Relaxed crystal structures

Ge5Si11 (P1), relaxed in r2SCAN:
{"group": "P1", "cell": {"a": 6.746, "b": 10.303, "c": 10.304, "alpha": 81.78, "beta": 83.73, "gamma": 70.9}, "sites": [["Ge", "1a", 0, 0, 0], ["Ge", "1a", 0.0012, 0.2508, 0.2502], ["Ge", "1a", 0.0026, 0.8747, 0.3741], ["Ge", "1a", 0.3693, 0.6746, 0.7389], ["Ge", "1a", 0.3714, 0.4253, 0.4812], ["Ge", "1a", 0.3719, 0.0438, 0.6136], ["Ge", "1a", 0.4946, 0.4347, 0.6924], ["Ge", "1a", 0.5025, 0.1852, 0.4356], ["Ge", "1a", 0.8723, 0.7317, 0.5513], ["Ge", "1a", 0.8784, 0.3564, 0.674], ["Si", "1a", 0.0007, 0.6251, 0.1264], ["Si", "1a", 0.0001, 0.375, 0.8794], ["Si", "1a", 0.3711, 0.2931, 0.8656], ["Si", "1a", 0.3738, 0.547, 0.1103], ["Si", "1a", 0.3793, 0.17, 0.2312], ["Si", "1a", 0.3799, 0.7965, 0.3584], ["Si", "1a", 0.379, 0.9192, 0.9876], ["Si", "1a", 0.4967, 0.8105, 0.562], ["Si", "1a", 0.4994, 0.3132, 0.0637], ["Si", "1a", 0.4984, 0.0608, 0.8182], ["Si", "1a", 0.5018, 0.9369, 0.188], ["Si", "1a", 0.502, 0.5654, 0.3093], ["Si", "1a", 0.5016, 0.6868, 0.9424], ["Si", "1a", 0.8707, 0.2367, 0.0467], ["Si", "1a", 0.8692, 0.9836, 0.7971], ["Si", "1a", 0.8729, 0.8577, 0.1716], ["Si", "1a", 0.8732, 0.4874, 0.2966], ["Si", "1a", 0.874, 0.608, 0.9261], ["Si", "1a", 0.878, 0.1089, 0.4239], ["Si", "1a", 0.9922, 0.7503, 0.7564], ["Si", "1a", 0.9958, 0.4991, 0.4983], ["Si", "1a", 0.9956, 0.1209, 0.6269]]}

Ce3Si4 (Immm), relaxed in r2SCAN:
{"group": "Immm", "cell": {"a": 4.005, "b": 4.348, "c": 18.127}, "sites": [["Ce", "2a", 0, 0, 0], ["Ce", "4j", 0.5, 0, 0.1833], ["Si", "4i", 0, 0, 0.4351], ["Si", "4j", 0.5, 0, 0.3602]]}

La3Si4 (Immm), relaxed in r2SCAN:
{"group": "Immm", "cell": {"a": 4.011, "b": 4.578, "c": 18.288}, "sites": [["La", "2a", 0, 0, 0], ["La", "4j", 0.5, 0, 0.1824], ["Si", "4i", 0, 0, 0.4352], ["Si", "4j", 0.5, 0, 0.3604]]}

Y3Si4 (Immm), no spin, relaxed in r2SCAN:
{"group": "Immm", "cell": {"a": 3.868, "b": 4.225, "c": 17.548}, "sites": [["Y", "2a", 0, 0, 0], ["Y", "4j", 0.5, 0, 0.1828], ["Si", "4i", 0, 0, 0.4339], ["Si", "4j", 0.5, 0, 0.3517]]}
